Relaxed structures from a DFT study of the reaction SiHCl3(g) → SiCl3* + H* (dissociative adsorption) at two neighbouring atoms of a step's edge (bare C and bare C) on otherwise H-covered 4H-SiC(0001) with bilayer steps

They can include metastable forms and reference structures, such as a clean host or a free molecule. Learned potentials proposed many of the starting structures, and made any amorphous part.

A slab (C80Cl3H63Si81, net moment 2 μB), relaxed in r2SCAN+rVV10 with the first 96 atoms held:
227
Lattice="12.2996 0 0 0 21.3035 0 0 0 22.5" pbc="T T F"
H 0 1.775 6
H 3.075 1.775 6
H 6.15 1.775 6
H 9.225 1.775 6
H 1.537 4.438 6
H 4.612 4.438 6
H 7.687 4.438 6
H 10.762 4.438 6
H 0 7.101 6
H 3.075 7.101 6
H 6.15 7.101 6
H 9.225 7.101 6
H 1.537 9.764 6
H 4.612 9.764 6
H 7.687 9.764 6
H 10.762 9.764 6
H 0 12.427 6
H 3.075 12.427 6
H 6.15 12.427 6
H 9.225 12.427 6
H 1.537 15.09 6
H 4.612 15.09 6
H 7.687 15.09 6
H 10.762 15.09 6
H 0 17.753 6
H 3.075 17.753 6
H 6.15 17.753 6
H 9.225 17.753 6
H 1.537 20.416 6
H 4.612 20.416 6
H 7.687 20.416 6
H 10.762 20.416 6
C 0 1.775 7.08
C 3.075 1.775 7.08
C 6.15 1.775 7.08
C 9.225 1.775 7.08
C 1.537 4.438 7.08
C 4.612 4.438 7.08
C 7.687 4.438 7.08
C 10.762 4.438 7.08
C 0 7.101 7.08
C 3.075 7.101 7.08
C 6.15 7.101 7.08
C 9.225 7.101 7.08
C 1.537 9.764 7.08
C 4.612 9.764 7.08
C 7.687 9.764 7.08
C 10.762 9.764 7.08
C 0 12.427 7.08
C 3.075 12.427 7.08
C 6.15 12.427 7.08
C 9.225 12.427 7.08
C 1.537 15.09 7.08
C 4.612 15.09 7.08
C 7.687 15.09 7.08
C 10.762 15.09 7.08
C 0 17.753 7.08
C 3.075 17.753 7.08
C 6.15 17.753 7.08
C 9.225 17.753 7.08
C 1.537 20.416 7.08
C 4.612 20.416 7.08
C 7.687 20.416 7.08
C 10.762 20.416 7.08
Si 0 0 7.707
Si 3.075 0 7.707
Si 6.15 0 7.707
Si 9.225 0 7.707
Si 1.537 2.663 7.707
Si 4.612 2.663 7.707
Si 7.687 2.663 7.707
Si 10.762 2.663 7.707
Si 0 5.326 7.707
Si 3.075 5.326 7.707
Si 6.15 5.326 7.707
Si 9.225 5.326 7.707
Si 1.537 7.989 7.707
Si 4.612 7.989 7.707
Si 7.687 7.989 7.707
Si 10.762 7.989 7.707
Si 0 10.652 7.707
Si 3.075 10.652 7.707
Si 6.15 10.652 7.707
Si 9.225 10.652 7.707
Si 1.537 13.315 7.707
Si 4.612 13.315 7.707
Si 7.687 13.315 7.707
Si 10.762 13.315 7.707
Si 0 15.978 7.707
Si 3.075 15.978 7.707
Si 6.15 15.978 7.707
Si 9.225 15.978 7.707
Si 1.537 18.641 7.707
Si 4.612 18.641 7.707
Si 7.687 18.641 7.707
Si 10.762 18.641 7.707
C 0 0.006 9.546
C 3.075 0.006 9.546
C 6.15 0.007 9.546
C 9.225 0.007 9.546
C 1.537 2.65 9.578
C 10.762 2.65 9.579
C 4.612 2.651 9.579
C 7.688 2.651 9.579
C 0 5.298 9.602
C 3.074 5.298 9.603
C 6.15 5.298 9.604
C 9.225 5.298 9.603
C 1.538 7.97 9.604
C 4.613 7.963 9.599
C 7.687 7.962 9.599
C 10.762 7.969 9.604
C 0 10.645 9.609
C 3.073 10.646 9.606
C 6.15 10.647 9.604
C 9.227 10.646 9.606
C 1.538 13.32 9.595
C 4.612 13.32 9.597
C 7.686 13.32 9.596
C 10.761 13.32 9.597
C 0 15.994 9.6
C 3.075 15.994 9.6
C 6.15 15.994 9.599
C 9.225 15.995 9.599
C 1.538 18.676 9.649
C 4.613 18.677 9.65
C 7.687 18.677 9.65
C 10.762 18.677 9.649
Si 0 1.756 10.172
Si 3.075 1.756 10.172
Si 6.15 1.757 10.172
Si 9.225 1.757 10.172
Si 1.537 4.401 10.231
Si 4.612 4.402 10.232
Si 7.688 4.402 10.232
Si 10.763 4.401 10.231
Si 0 7.067 10.235
Si 3.074 7.068 10.239
Si 6.15 7.068 10.241
Si 9.226 7.067 10.238
Si 1.538 9.746 10.245
Si 10.763 9.746 10.245
Si 4.612 9.754 10.23
Si 7.687 9.754 10.229
Si 0 12.43 10.207
Si 3.075 12.428 10.211
Si 6.149 12.428 10.211
Si 9.222 12.429 10.211
Si 1.538 15.1 10.215
Si 4.613 15.1 10.217
Si 7.687 15.101 10.214
Si 10.762 15.101 10.215
Si 0 17.771 10.245
Si 3.075 17.771 10.245
Si 6.15 17.771 10.245
Si 9.225 17.771 10.245
Si 1.538 20.496 10.257
Si 4.613 20.496 10.257
Si 7.687 20.497 10.257
Si 10.762 20.496 10.257
H 3.076 12.449 11.702
H 6.149 12.444 11.702
H 9.215 12.449 11.704
H 0 12.463 11.699
H 1.538 15.092 11.705
H 4.615 15.091 11.708
H 7.689 15.097 11.703
H 10.761 15.094 11.705
H 0 17.736 11.736
H 3.075 17.736 11.737
H 6.15 17.734 11.737
H 9.225 17.734 11.736
C 0 1.585 12.048
C 3.075 1.587 12.048
C 6.15 1.589 12.048
C 9.225 1.587 12.048
C 1.536 4.292 12.118
C 4.611 4.294 12.12
C 7.689 4.294 12.12
C 10.764 4.292 12.118
C 0 6.993 12.123
C 3.067 6.989 12.128
C 6.15 6.982 12.134
C 9.232 6.989 12.129
C 4.609 9.503 12.058
C 7.692 9.502 12.057
C 1.534 9.643 12.122
C 10.768 9.643 12.122
Si 1.538 0.518 12.347
Si 4.613 0.519 12.347
Si 7.687 0.52 12.347
Si 10.762 0.518 12.347
H 1.529 10.659 12.544
H 10.774 10.658 12.543
Si 0 3.36 12.72
Si 3.074 3.362 12.721
Si 6.15 3.364 12.721
Si 9.226 3.362 12.721
Si 1.532 6.082 12.739
Si 4.605 6.084 12.744
Si 7.694 6.084 12.745
Si 10.769 6.082 12.74
Si 0.001 8.771 12.752
Si 3.064 8.781 12.762
Si 6.149 8.789 12.767
Si 9.238 8.78 12.761
H 1.538 21.201 13.698
H 4.613 21.203 13.699
H 7.687 21.203 13.699
H 10.762 21.201 13.698
H 7.307 11.464 13.776
H 0 3.348 14.21
H 3.073 3.349 14.211
H 9.227 3.35 14.211
H 6.15 3.352 14.211
H 1.528 6.088 14.23
H 4.603 6.089 14.235
H 7.697 6.089 14.236
H 10.772 6.088 14.231
H 0 8.77 14.243
H 3.085 8.79 14.251
H 6.154 8.816 14.257
H 9.214 8.797 14.25
Cl 4.584 12.067 14.508
Cl 7.125 14.19 14.663
Si 6.591 12.236 14.8
Cl 7.065 11.512 16.636
